Relaxed structures from a DFT study of the I2 stacking fault on (0001) in a random wurtzite Ga0.75In0.25N alloy

They can include metastable forms and reference structures, such as a clean host or a free molecule. Learned potentials proposed many of the starting structures, and made any amorphous part.

The alloy (54 Ga, 18 In and 72 N atoms), relaxed in r2SCAN:
144
Lattice="9.8198 -5.6694 0 0 11.3389 0 0 1.8898 15.9648" pbc="T T T"
In 8.291 -4.741 0.265
Ga 4.892 0.929 0.347
Ga 8.143 0.943 0.298
In 3.243 3.737 0.326
Ga 6.555 3.701 0.3
Ga 0.003 3.823 0.302
Ga 1.583 6.637 0.304
In 4.845 6.615 0.307
Ga 0.012 9.415 0.316
Ga 6.552 -1.791 0.379
Ga 1.678 0.94 0.362
Ga 3.233 9.458 0.397
N 0.126 9.514 2.247
N 6.514 -1.723 2.322
N 8.044 0.927 2.266
N 1.679 0.966 2.335
N 4.832 0.965 2.318
N 6.413 3.72 2.267
N 0.026 3.802 2.301
N 1.768 6.528 2.261
N 4.794 6.512 2.439
N 8.339 6.683 2.367
N 3.283 9.42 2.369
N 3.257 3.729 2.459
Ga 8.185 -0.925 2.901
Ga 6.44 1.875 2.938
Ga 4.863 -0.885 2.96
Ga 0.081 1.912 2.989
Ga 3.256 1.881 3.039
Ga 1.671 4.716 2.973
Ga 4.858 4.67 3.039
In 8.169 4.692 3.047
In 0.028 7.525 2.958
Ga 3.27 7.545 3.036
In 6.544 7.592 2.976
Ga 1.68 10.425 2.966
N 8.204 -0.955 4.818
N 4.779 -0.837 4.925
N 0.021 1.741 4.944
N 6.379 1.967 4.904
N 1.774 4.802 4.92
N 1.645 10.411 4.947
N 3.217 1.917 5.015
N 4.91 4.712 5.007
N 3.333 7.595 5.033
N 6.578 7.402 5.089
N 0.15 7.626 5.088
N 8.174 4.656 5.198
Ga 1.638 0.914 5.639
Ga 4.831 0.994 5.628
In 8.14 0.991 5.631
Ga 3.292 3.798 5.634
Ga 1.723 6.613 5.633
Ga 3.251 9.502 5.612
In 6.499 -1.891 5.66
In 0.063 3.756 5.669
Ga 6.476 3.762 5.675
Ga 4.94 6.565 5.651
Ga 8.223 6.574 5.682
Ga 0.076 9.477 5.657
N 1.629 0.969 7.621
N 4.872 0.968 7.613
N 6.406 3.673 7.632
N 3.263 3.792 7.619
N 1.659 6.443 7.559
N 5.072 6.553 7.611
N 8.248 6.756 7.627
N 0.14 9.494 7.578
N 3.308 9.613 7.594
N 6.549 -1.898 7.797
N 8.033 0.826 7.751
N 0.009 3.772 7.815
Ga 3.245 1.92 8.214
Ga 4.947 -0.878 8.272
Ga 6.483 1.845 8.312
In 9.817 1.841 8.347
Ga 0.04 1.89 8.347
Ga 1.658 4.683 8.339
Ga 4.881 4.731 8.279
In 8.159 4.722 8.287
In 3.31 7.576 8.272
Ga 6.618 7.556 8.313
Ga 1.657 10.443 8.271
Ga 8.18 -1.004 8.413
N 5.06 -0.849 10.214
N 3.149 1.997 10.16
N 4.882 4.94 10.245
N 1.477 10.298 10.236
N 0.039 1.832 10.324
N 6.658 1.86 10.264
N 1.625 4.756 10.315
N 6.713 7.495 10.291
N 8.249 -1 10.373
N 8.139 4.676 10.435
N 3.112 7.542 10.406
N 9.778 1.859 10.491
In 3.229 0 10.884
Ga 6.66 0.023 10.914
Ga 1.604 2.883 10.916
In 4.916 2.911 10.92
Ga 8.279 -2.885 10.979
Ga 8.177 2.818 11.049
Ga 9.765 5.62 10.968
Ga 0.007 5.651 11.021
Ga 3.217 5.696 10.999
Ga 6.555 5.678 10.979
Ga 1.547 8.498 11.031
In 4.937 8.493 10.973
N 6.702 0.089 12.853
N 1.683 2.96 12.872
N 9.708 5.552 12.927
N 8.366 -2.942 12.964
N 3.276 -0.141 12.993
N 8.146 2.836 13.027
N 4.906 3 13.044
N 0.014 5.68 12.986
N 3.236 5.69 12.992
N 6.524 5.674 12.951
N 1.568 8.506 12.999
N 4.79 8.429 13.116
In 6.606 -1.889 13.611
In 1.584 0.963 13.643
Ga 8.237 0.971 13.639
Ga 0.092 3.822 13.599
Ga 3.261 3.827 13.626
Ga 8.17 6.53 13.598
Ga 1.609 6.64 13.616
Ga 4.896 6.553 13.612
In 4.947 0.967 13.677
Ga 9.768 3.745 13.66
Ga 6.549 3.818 13.663
Ga 3.18 9.402 13.663
N 5.026 6.513 15.537
N 8.182 0.962 15.628
N 3.28 3.619 15.575
N 6.52 3.732 15.634
N 0.198 3.88 15.559
N 8.191 6.446 15.572
N 1.535 6.71 15.573
N 3.099 9.543 15.608
N 6.566 -1.718 15.731
N 9.773 3.771 15.652
N 4.881 0.937 15.807
N 1.615 0.961 15.777

The alloy (54 Ga, 18 In and 72 N atoms), relaxed in r2SCAN:
144
Lattice="9.8198 -5.6694 0 0 11.3389 0 1.6366 -0.9449 15.9596" pbc="T T T"
In 8.292 -4.733 0.27
Ga 9.823 -1.845 0.307
Ga 4.894 0.929 0.346
Ga 8.149 0.939 0.301
In 3.239 3.735 0.327
Ga 6.554 3.699 0.305
Ga 9.834 3.745 0.317
Ga 1.58 6.634 0.307
In 4.841 6.611 0.309
Ga 6.555 -1.796 0.383
Ga 1.679 0.943 0.358
Ga 3.232 9.455 0.397
N 9.948 3.841 2.249
N 9.844 -1.866 2.306
N 6.516 -1.725 2.327
N 8.046 0.929 2.27
N 1.678 0.967 2.33
N 4.832 0.968 2.316
N 6.412 3.722 2.273
N 1.764 6.527 2.264
N 8.337 -4.653 2.374
N 4.793 6.51 2.441
N 3.282 9.417 2.37
N 3.255 3.728 2.458
Ga 8.183 -0.921 2.908
Ga 6.439 1.876 2.939
Ga 9.904 -3.759 2.991
In 6.54 -3.748 2.987
Ga 1.679 -0.911 2.963
Ga 4.861 -0.882 2.955
Ga 3.255 1.88 3.037
In 9.847 1.857 2.97
Ga 1.671 4.715 2.973
Ga 4.855 4.668 3.041
In 8.173 4.691 3.046
Ga 3.268 7.541 3.037
N 8.198 -0.941 4.827
N 9.849 -3.931 4.946
N 1.645 -0.92 4.942
N 4.77 -0.828 4.918
N 6.374 1.976 4.905
N 1.774 4.798 4.917
N 3.213 1.915 5.009
N 4.901 4.707 5.01
N 3.33 7.587 5.034
N 9.966 1.96 5.104
N 6.571 7.406 5.106
N 8.186 4.658 5.2
Ga 3.245 -1.841 5.594
Ga 4.825 1.003 5.629
In 8.126 1.005 5.646
Ga 3.283 3.785 5.639
Ga 1.718 6.603 5.634
In 6.486 -1.876 5.655
In 9.88 -1.914 5.658
Ga 1.647 0.915 5.654
Ga 6.48 3.776 5.67
Ga 9.911 3.815 5.672
Ga 4.936 6.553 5.664
Ga 8.229 6.577 5.676
N 8.254 -4.571 7.617
N 3.298 -1.745 7.558
N 1.647 0.972 7.645
N 4.865 0.987 7.613
N 6.419 3.712 7.62
N 3.239 3.761 7.623
N 10.001 3.838 7.6
N 1.648 6.42 7.558
N 5.068 6.525 7.634
N 6.519 -1.858 7.796
N 9.815 -1.899 7.797
N 7.999 0.869 7.776
In 3.299 7.562 8.249
Ga 6.617 -3.758 8.267
Ga 9.868 -3.777 8.345
Ga 1.705 -0.887 8.308
Ga 4.888 -0.862 8.258
In 9.818 1.842 8.333
Ga 3.257 1.91 8.28
Ga 6.446 1.908 8.324
Ga 1.641 4.661 8.349
Ga 4.85 4.681 8.285
In 8.194 4.736 8.28
Ga 8.176 -0.981 8.378
N 6.718 -3.729 10.214
N 4.787 -0.828 10.194
N 9.897 -3.843 10.321
N 8.318 -0.991 10.312
N 3.249 1.919 10.268
N 6.516 2.107 10.278
N 1.609 4.693 10.332
N 4.737 4.687 10.253
N 1.679 10.358 10.298
N 8.347 4.662 10.429
N 3.113 7.472 10.38
N 9.788 1.846 10.47
In 4.905 -2.832 10.902
Ga 8.31 -2.84 10.912
Ga 3.238 0.063 10.912
In 6.573 0.072 10.932
Ga 9.928 -5.707 10.993
Ga 9.85 -0.029 11.032
Ga 1.643 2.829 10.962
Ga 8.197 2.83 11.024
Ga 4.837 2.862 10.962
Ga 3.183 5.633 10.99
In 6.521 5.626 10.971
Ga 1.579 8.482 11.005
N 8.346 -2.764 12.851
N 3.319 0.137 12.867
N 1.651 2.854 12.942
N 10.012 -5.768 12.977
N 9.804 -0.009 13.013
N 8.164 2.828 12.985
N 4.867 2.859 12.963
N 3.206 5.651 12.967
N 1.522 8.404 12.956
N 4.925 8.365 13.009
N 6.553 0.161 13.054
N 6.404 5.581 13.113
In 8.228 -4.742 13.601
In 3.232 -1.862 13.642
Ga 9.879 -1.872 13.628
Ga 1.729 1.001 13.591
Ga 4.903 0.995 13.614
Ga 6.525 3.708 13.612
Ga 9.805 3.704 13.619
Ga 3.243 3.799 13.603
Ga 1.596 6.579 13.648
In 6.599 -1.873 13.684
Ga 8.201 0.973 13.668
Ga 4.806 6.563 13.659
N 6.659 3.674 15.537
N 9.82 -1.877 15.62
N 4.919 0.786 15.565
N 8.165 0.892 15.636
N 11.413 0.934 15.643
N 1.835 1.053 15.553
N 9.826 3.616 15.587
N 3.168 3.873 15.562
N 4.73 6.704 15.604
N 8.198 -4.557 15.724
N 3.253 -1.872 15.775
N 6.521 -1.9 15.812

The alloy (54 Ga, 18 In and 72 N atoms), relaxed in r2SCAN:
144
Lattice="9.8198 -5.6694 0 0 11.3389 0 -1.6366 -0.9449 15.9595" pbc="T T T"
In 8.286 -4.735 0.262
Ga 4.895 0.931 0.344
Ga 8.147 0.943 0.301
In 3.245 3.736 0.331
Ga 6.555 3.697 0.302
Ga 0.004 3.824 0.307
Ga 1.582 6.631 0.311
In 4.843 6.608 0.309
Ga 0.01 9.412 0.322
Ga 3.231 -1.884 0.396
Ga 6.553 -1.789 0.378
Ga 1.677 0.943 0.361
N 6.513 -1.724 2.319
N 8.044 0.929 2.269
N 1.678 0.969 2.335
N 4.831 0.967 2.314
N 6.412 3.717 2.269
N 0.025 3.804 2.307
N 1.765 6.528 2.27
N 0.125 9.509 2.254
N 8.337 -4.654 2.365
N 3.283 -1.921 2.372
N 4.794 6.507 2.442
N 3.255 3.73 2.463
Ga 8.179 -0.924 2.9
Ga 6.436 1.872 2.939
In 6.542 -3.746 2.978
Ga 1.679 -0.91 2.964
Ga 4.863 -0.883 2.956
Ga 0.078 1.911 2.989
Ga 3.258 1.882 3.04
Ga 1.671 4.716 2.979
Ga 4.859 4.665 3.041
In 8.168 4.694 3.045
In 0.027 7.523 2.972
Ga 3.272 7.543 3.04
N 8.186 -0.955 4.814
N 1.644 -0.914 4.946
N 4.78 -0.833 4.92
N 0.015 1.743 4.944
N 6.367 1.961 4.902
N 1.774 4.802 4.93
N 3.219 1.922 5.015
N 4.915 4.697 5.007
N 3.34 7.591 5.042
N 6.577 -3.941 5.091
N 0.144 7.621 5.11
N 8.177 4.656 5.197
Ga 3.251 -1.828 5.598
Ga 1.64 0.936 5.641
Ga 4.821 0.99 5.643
In 8.118 0.986 5.632
Ga 3.294 3.797 5.644
Ga 1.73 6.611 5.643
Ga 8.22 -4.766 5.69
In 6.488 -1.896 5.667
Ga 6.487 3.75 5.673
In 0.048 3.762 5.654
Ga 4.954 6.54 5.655
Ga 0.081 9.484 5.657
N 8.242 -4.584 7.64
N 3.302 -1.708 7.568
N 1.631 1.029 7.624
N 4.848 0.957 7.636
N 6.444 3.637 7.623
N 3.265 3.804 7.632
N 1.683 6.453 7.581
N 5.101 6.492 7.614
N 0.163 9.507 7.579
N 6.521 -1.916 7.803
N 7.987 0.822 7.752
N -0.036 3.798 7.792
Ga 1.673 -0.837 8.237
In 3.372 7.591 8.216
Ga 6.603 -3.802 8.333
Ga 4.927 -0.895 8.297
Ga 6.445 1.83 8.35
Ga 0.021 1.928 8.343
Ga 3.253 1.952 8.261
Ga 1.624 4.673 8.324
Ga 4.93 4.666 8.293
In 8.178 4.717 8.292
In -0.028 7.498 8.281
Ga 8.133 -0.997 8.423
N 1.527 -0.831 10.179
N 3.255 2.109 10.23
N 6.622 -3.84 10.319
N 5.034 -0.96 10.251
N -0.012 1.905 10.314
N 6.494 1.851 10.323
N 1.49 4.694 10.285
N 5.072 4.669 10.27
N 3.45 7.649 10.34
N 8.147 -0.986 10.384
N 8.217 4.668 10.445
N -0.16 7.455 10.411
Ga 5.057 -2.797 10.92
Ga -0.022 0.05 10.945
In 3.299 0.088 10.92
In 1.607 8.519 10.935
Ga 8.192 -2.852 10.984
Ga 6.564 -0.005 10.997
Ga 4.929 2.847 10.95
Ga 8.1 2.777 11.004
Ga 1.585 2.86 10.965
Ga -0.081 5.618 11.015
In 3.284 5.627 10.97
Ga 6.624 5.635 10.993
N 5.085 -2.73 12.857
N 0.05 0.131 12.894
N 4.894 2.841 12.928
N 8.199 -2.818 12.958
N 6.526 0.009 12.986
N 3.279 0.172 13.042
N 8.047 2.714 12.953
N 1.605 2.856 12.965
N -0.063 5.645 12.986
N 6.709 5.578 12.979
N 1.64 8.372 13.04
N 3.143 5.585 13.112
Ga 8.268 -4.673 13.594
Ga 6.614 -1.851 13.629
Ga 1.632 0.996 13.623
Ga 4.928 0.986 13.647
Ga 3.261 3.711 13.602
Ga 6.521 3.706 13.608
Ga -0.022 3.791 13.611
In 4.946 6.629 13.606
In -0.067 9.468 13.65
In 3.321 -1.86 13.681
Ga 8.14 0.903 13.653
Ga 1.537 6.561 13.663
N 3.391 3.672 15.528
N 6.55 -1.869 15.62
N 1.646 0.787 15.571
N 4.891 0.895 15.621
N 8.139 0.932 15.647
N -1.442 1.05 15.555
N 6.55 3.614 15.579
N -0.101 3.869 15.569
N 1.459 6.7 15.61
N 4.921 -4.55 15.727
N 3.245 -1.896 15.809
N -0.027 9.466 15.783

The alloy (54 Ga, 18 In and 72 N atoms), relaxed in r2SCAN:
144
Lattice="9.8198 -5.6694 0 0 11.3389 0 1.6366 0.9449 15.9668" pbc="T T T"
In 8.282 -4.723 0.253
Ga 9.82 -1.843 0.31
Ga 4.893 0.928 0.337
Ga 8.138 0.938 0.304
Ga 6.57 3.695 0.29
Ga 9.834 3.748 0.325
In 3.266 3.754 0.324
Ga 1.596 6.641 0.301
In 4.857 6.616 0.323
Ga 6.543 -1.792 0.36
Ga 1.682 0.959 0.351
Ga 3.237 9.46 0.407
N 9.845 -1.864 2.303
N 6.51 -1.726 2.309
N 8.042 0.928 2.269
N 1.679 0.976 2.329
N 4.833 0.963 2.31
N 6.418 3.714 2.261
N 9.947 3.846 2.253
N 1.777 6.533 2.261
N 4.801 6.51 2.447
N 8.335 6.693 2.357
N 3.286 9.42 2.377
N 3.264 3.731 2.457
Ga 8.181 -0.926 2.895
Ga 6.438 1.871 2.938
Ga 9.9 -3.752 2.985
Ga 4.863 -0.882 2.962
Ga 3.26 1.882 3.035
In 9.851 1.856 2.953
Ga 1.676 4.716 2.966
Ga 4.864 4.665 3.04
In 8.171 4.699 3.036
Ga 3.277 7.544 3.044
In 6.545 7.596 2.988
Ga 1.681 10.434 2.96
N 8.2 -0.951 4.81
N 9.838 -3.92 4.94
N 4.775 -0.833 4.93
N 6.376 1.959 4.903
N 1.777 4.796 4.913
N 1.645 10.423 4.941
N 3.22 1.913 5.012
N 4.912 4.699 5.006
N 3.342 7.59 5.042
N 9.974 1.963 5.086
N 6.572 7.4 5.101
N 8.183 4.661 5.186
Ga 1.635 0.926 5.638
Ga 4.828 0.995 5.647
In 8.143 0.996 5.624
Ga 3.291 3.787 5.634
Ga 1.724 6.606 5.621
Ga 3.242 9.504 5.608
In 6.498 -1.885 5.652
In 9.879 -1.903 5.666
Ga 6.491 3.758 5.658
Ga 9.904 3.817 5.657
Ga 4.946 6.54 5.668
Ga 8.225 6.576 5.678
N 1.662 6.43 7.538
N 1.609 1.002 7.618
N 6.445 3.656 7.599
N 3.256 3.767 7.618
N 9.978 3.847 7.583
N 5.086 6.488 7.641
N 8.243 6.766 7.619
N 3.28 9.607 7.587
N 8.047 0.846 7.744
N 4.867 0.965 7.653
N 6.543 -1.888 7.783
N 9.811 -1.864 7.813
In 3.323 7.55 8.231
Ga 9.831 -3.738 8.345
Ga 4.918 -0.91 8.265
Ga 3.219 1.914 8.258
Ga 6.506 1.856 8.316
In 9.845 1.855 8.325
Ga 4.903 4.626 8.286
Ga 1.662 4.682 8.338
In 8.171 4.733 8.283
Ga 6.611 7.561 8.297
Ga 1.654 10.496 8.287
Ga 8.161 -0.97 8.416
N 4.994 -1.014 10.195
N 3.092 1.957 10.226
N 9.775 -3.731 10.316
N 6.712 1.941 10.265
N 4.927 4.517 10.251
N 1.641 4.737 10.312
N 3.16 7.44 10.341
N 6.681 7.577 10.257
N 1.479 10.508 10.261
N 8.204 -0.923 10.384
N 8.178 4.719 10.43
N 9.855 1.906 10.461
Ga 6.566 -1.912 10.895
Ga 9.845 -1.858 10.945
Ga 1.536 1.011 10.944
In 4.896 1.002 10.873
Ga 3.244 3.776 10.942
Ga 8.238 0.957 10.994
Ga 6.583 3.739 10.983
Ga 9.799 3.789 11.018
In 4.96 6.537 10.989
Ga 1.605 6.571 11.039
Ga 8.22 6.6 10.96
In 3.208 9.452 10.962
N 6.37 -1.97 12.842
N 9.948 -1.781 12.912
N 1.471 1.051 12.922
N 3.309 3.824 12.928
N 8.179 6.474 12.917
N 8.31 1.001 12.957
N 4.868 1.091 12.975
N 6.559 3.742 12.96
N 9.839 3.759 12.992
N 1.657 6.609 13.006
N 4.93 6.562 13.143
N 3.205 9.321 13.083
In 8.195 -2.83 13.555
In 6.547 0.007 13.65
Ga 9.872 0.032 13.64
Ga 8.199 2.838 13.625
Ga 1.691 2.913 13.575
Ga 4.911 2.886 13.614
Ga 6.58 5.597 13.605
Ga 9.793 5.617 13.599
Ga 3.257 5.675 13.642
In 3.193 0.026 13.685
Ga 1.59 8.451 13.685
Ga 4.842 8.459 13.65
N 1.826 2.945 15.544
N 6.692 5.582 15.531
N 9.814 0.017 15.63
N 4.929 2.699 15.57
N 8.157 2.779 15.608
N 9.839 5.516 15.573
N 3.171 5.757 15.595
N 4.764 8.604 15.603
N 8.191 -2.66 15.686
N 11.406 2.819 15.675
N 3.256 0.022 15.81
N 6.509 -0.007 15.79

The alloy (54 Ga, 18 In and 72 N atoms), relaxed in r2SCAN:
144
Lattice="9.8198 -5.6694 0 0 11.3389 0 -1.6366 0.9449 15.9633" pbc="T T T"
In 8.295 -4.734 0.274
Ga 1.687 0.941 0.332
Ga 8.143 0.947 0.297
In 3.247 3.725 0.314
Ga 6.556 3.707 0.299
Ga 0.005 3.822 0.315
Ga 1.586 6.627 0.298
In 4.841 6.613 0.32
Ga 0.029 9.41 0.316
Ga 6.547 -1.789 0.378
Ga 4.893 0.932 0.352
Ga 3.232 9.445 0.405
N 0.137 9.514 2.245
N 6.511 -1.721 2.324
N 8.044 0.934 2.264
N 1.683 0.968 2.316
N 4.831 0.968 2.318
N 6.413 3.722 2.266
N 0.028 3.803 2.306
N 1.771 6.527 2.258
N 8.338 -4.65 2.374
N 3.259 3.724 2.45
N 4.793 6.509 2.447
N 3.283 9.413 2.376
Ga 8.184 -0.921 2.896
Ga 6.438 1.876 2.937
In 6.541 -3.746 2.983
Ga 1.683 -0.909 2.965
Ga 4.86 -0.883 2.961
Ga 0.085 1.913 2.985
Ga 3.257 1.88 3.038
Ga 1.676 4.713 2.966
Ga 4.858 4.665 3.04
In 8.176 4.692 3.034
In 0.033 7.527 2.955
Ga 3.272 7.541 3.047
N 8.203 -0.946 4.811
N 1.645 -0.917 4.948
N 4.771 -0.832 4.927
N 0.021 1.749 4.94
N 6.376 1.963 4.901
N 1.78 4.797 4.911
N 3.22 1.912 5.013
N 4.911 4.7 5.008
N 3.34 7.59 5.049
N 6.57 7.402 5.1
N 0.155 7.635 5.086
N 8.182 4.662 5.183
In 6.497 -1.881 5.646
Ga 3.245 -1.833 5.614
Ga 1.636 0.928 5.641
Ga 4.831 0.993 5.645
In 8.142 1.001 5.623
Ga 3.29 3.787 5.634
Ga 1.722 6.604 5.622
In 0.061 3.766 5.66
Ga 6.493 3.76 5.659
Ga 4.948 6.542 5.671
Ga 8.223 6.577 5.676
Ga 0.078 9.487 5.661
N 1.656 6.423 7.541
N 8.236 -4.565 7.619
N 3.287 -1.725 7.599
N 1.612 1.006 7.62
N 4.877 0.961 7.648
N 6.45 3.66 7.602
N 3.255 3.763 7.616
N 5.087 6.491 7.649
N 0.142 9.516 7.587
N 8.042 0.855 7.739
N 6.545 -1.873 7.777
N -0.006 3.805 7.803
In 3.314 7.549 8.221
Ga 6.609 -3.754 8.297
Ga 4.93 -0.904 8.289
Ga 1.644 -0.844 8.271
Ga 0.007 1.935 8.34
Ga 3.24 1.905 8.25
Ga 6.504 1.861 8.323
Ga 4.902 4.619 8.28
Ga 1.661 4.673 8.344
In 8.164 4.75 8.305
In 0.019 7.52 8.329
Ga 8.17 -0.961 8.4
N 5.02 -1.01 10.236
N 1.452 -0.837 10.232
N 3.139 1.93 10.21
N 4.919 4.5 10.242
N 6.666 -3.708 10.258
N -0.046 1.937 10.311
N 6.71 1.954 10.271
N 1.642 4.714 10.326
N 3.144 7.439 10.334
N 8.237 -0.901 10.353
N 8.156 4.766 10.465
N 0.022 7.56 10.466
Ga 6.634 -1.86 10.932
Ga 1.559 1.008 10.883
In 4.927 0.997 10.949
Ga 3.245 3.743 10.94
In 4.959 6.528 10.925
In 3.188 9.463 10.919
Ga 8.186 -4.673 10.988
Ga 8.218 0.955 11.007
Ga 0.015 3.799 10.958
Ga 6.574 3.75 10.998
Ga 1.6 6.555 11.04
Ga -0.048 9.45 10.995
N 1.61 1.087 12.815
N 6.672 -1.781 12.909
N 3.292 3.74 12.926
N 0.036 3.819 12.937
N -0.052 9.324 12.945
N 8.025 -4.614 12.954
N 8.197 0.949 12.981
N 6.553 3.748 12.978
N 1.639 6.555 13.019
N 3.104 9.381 13.033
N 5.041 1.011 13.08
N 4.915 6.45 13.055
In 4.945 -2.834 13.616
Ga 8.241 -2.757 13.585
Ga 8.154 2.794 13.638
Ga 1.642 2.865 13.562
Ga 3.272 5.592 13.597
Ga 6.543 5.599 13.635
Ga -0.018 5.675 13.611
Ga 1.539 8.438 13.635
In -0.044 11.351 13.62
In 3.244 0.048 13.696
Ga 6.614 0.032 13.659
Ga 4.922 2.862 13.654
N 1.661 2.671 15.526
N 3.385 5.574 15.528
N 6.552 0.014 15.645
N 4.879 2.795 15.628
N 8.141 2.82 15.638
N -1.444 2.942 15.551
N 6.573 5.503 15.6
N -0.101 5.751 15.569
N 1.466 8.586 15.589
N 4.927 -2.667 15.742
N -0.005 0.008 15.76
N 3.231 -0.003 15.823

The alloy (54 Ga, 18 In and 72 N atoms), relaxed in r2SCAN:
144
Lattice="9.8198 -5.6694 0 0 11.3389 0 0 -1.8898 15.9634" pbc="T T T"
In 8.298 -4.734 0.275
Ga 8.144 0.947 0.301
Ga 6.548 3.708 0.283
Ga 0.008 3.834 0.296
In 3.256 3.763 0.325
Ga 1.587 6.64 0.29
In 4.846 6.643 0.332
Ga 0.01 9.414 0.317
Ga 3.234 -1.885 0.397
Ga 6.555 -1.787 0.366
Ga 1.68 0.944 0.358
Ga 4.892 0.93 0.358
N 0.124 9.514 2.246
N 6.515 -1.724 2.315
N 8.046 0.932 2.266
N 1.678 0.967 2.334
N 4.834 0.963 2.323
N 6.409 3.72 2.257
N 0.029 3.807 2.294
N 1.774 6.53 2.253
N 8.338 -4.652 2.375
N 3.284 -1.925 2.373
N 3.261 3.732 2.458
N 4.796 6.514 2.455
Ga 8.186 -0.922 2.893
Ga 6.439 1.874 2.936
In 6.545 -3.744 2.988
Ga 1.679 -0.912 2.963
Ga 4.863 -0.886 2.96
Ga 0.083 1.916 2.986
Ga 3.258 1.881 3.034
Ga 1.674 4.717 2.966
Ga 4.86 4.668 3.043
In 8.168 4.691 3.04
In 0.033 7.526 2.954
Ga 3.271 7.544 3.051
N 8.204 -0.947 4.808
N 1.644 -0.919 4.946
N 4.775 -0.836 4.927
N 0.021 1.75 4.94
N 6.378 1.962 4.901
N 1.778 4.798 4.913
N 3.222 1.912 5.009
N 4.912 4.701 5.012
N 6.571 -3.94 5.103
N 0.155 7.635 5.085
N 3.338 7.59 5.054
N 8.181 4.662 5.19
In 6.5 -1.884 5.646
Ga 3.245 -1.831 5.614
Ga 1.639 0.927 5.637
Ga 4.83 0.992 5.642
In 8.145 0.999 5.624
Ga 3.289 3.784 5.633
Ga 1.717 6.604 5.627
Ga 8.226 -4.759 5.68
In 0.061 3.765 5.661
Ga 6.491 3.757 5.662
Ga 4.949 6.542 5.676
Ga 0.08 9.485 5.662
N 1.644 6.423 7.548
N 8.247 -4.562 7.624
N 3.287 -1.72 7.597
N 1.62 1.004 7.615
N 4.873 0.956 7.643
N 6.445 3.652 7.604
N 3.252 3.757 7.616
N 0.146 9.516 7.588
N 8.047 0.85 7.741
N 5.087 6.492 7.658
N 6.554 -1.885 7.775
N 9.815 -1.871 7.801
In 3.306 7.556 8.21
Ga 6.619 -3.761 8.31
Ga 4.941 -0.909 8.277
Ga 1.644 -0.839 8.278
Ga 6.498 1.845 8.317
Ga 0.028 1.93 8.344
Ga 3.239 1.9 8.262
Ga 4.895 4.615 8.278
Ga 1.658 4.666 8.34
In 8.161 4.749 8.286
In 0.013 7.529 8.348
Ga 8.174 -0.968 8.402
N 5.047 -1.023 10.211
N 1.452 -0.826 10.242
N 3.14 1.926 10.232
N 4.905 4.503 10.239
N 6.685 -3.73 10.284
N 0.002 1.934 10.312
N 6.693 1.923 10.263
N 1.636 4.705 10.315
N 3.108 7.464 10.323
N 8.242 -0.915 10.354
N 8.134 4.773 10.437
N 9.818 1.924 10.496
In 3.209 -1.851 10.901
Ga 6.641 -1.881 10.942
Ga 1.584 0.995 10.949
In 4.923 6.541 10.898
Ga 8.246 -4.676 10.975
Ga 8.21 0.939 11.009
In 4.916 0.965 10.958
Ga 3.238 3.745 10.953
Ga 6.565 3.728 10.951
Ga 0.015 3.789 10.969
Ga 9.749 3.832 11.01
Ga 1.574 6.544 11.009
N 8.321 -4.61 12.935
N 6.682 -1.829 12.919
N 1.673 0.988 12.933
N 6.531 3.613 12.907
N 0.024 3.786 12.949
N 3.236 -1.742 13.001
N 8.181 0.91 12.985
N 3.277 3.731 12.952
N 9.664 3.885 12.973
N 1.576 6.456 12.954
N 4.766 6.521 13.015
N 4.914 0.911 13.095
Ga 8.247 -2.788 13.619
Ga 9.779 -0.051 13.641
Ga 6.563 -0.004 13.649
Ga 0.065 0.076 13.597
Ga 4.909 2.791 13.595
Ga 8.151 2.769 13.599
Ga 1.626 2.852 13.585
Ga 3.189 5.6 13.618
In 6.602 5.64 13.601
In 4.929 -2.807 13.674
Ga 3.258 0.044 13.657
In 1.568 8.481 13.655
N 5.03 2.783 15.524
N 1.54 2.933 15.549
N 8.185 -2.805 15.615
N 3.285 -0.137 15.603
N 6.518 -0.055 15.625
N 9.772 -0.011 15.64
N 0.195 0.112 15.558
N 8.191 2.678 15.572
N 3.106 5.759 15.576
N 6.575 -5.499 15.726
N 4.879 -2.837 15.81
N 1.618 8.513 15.789
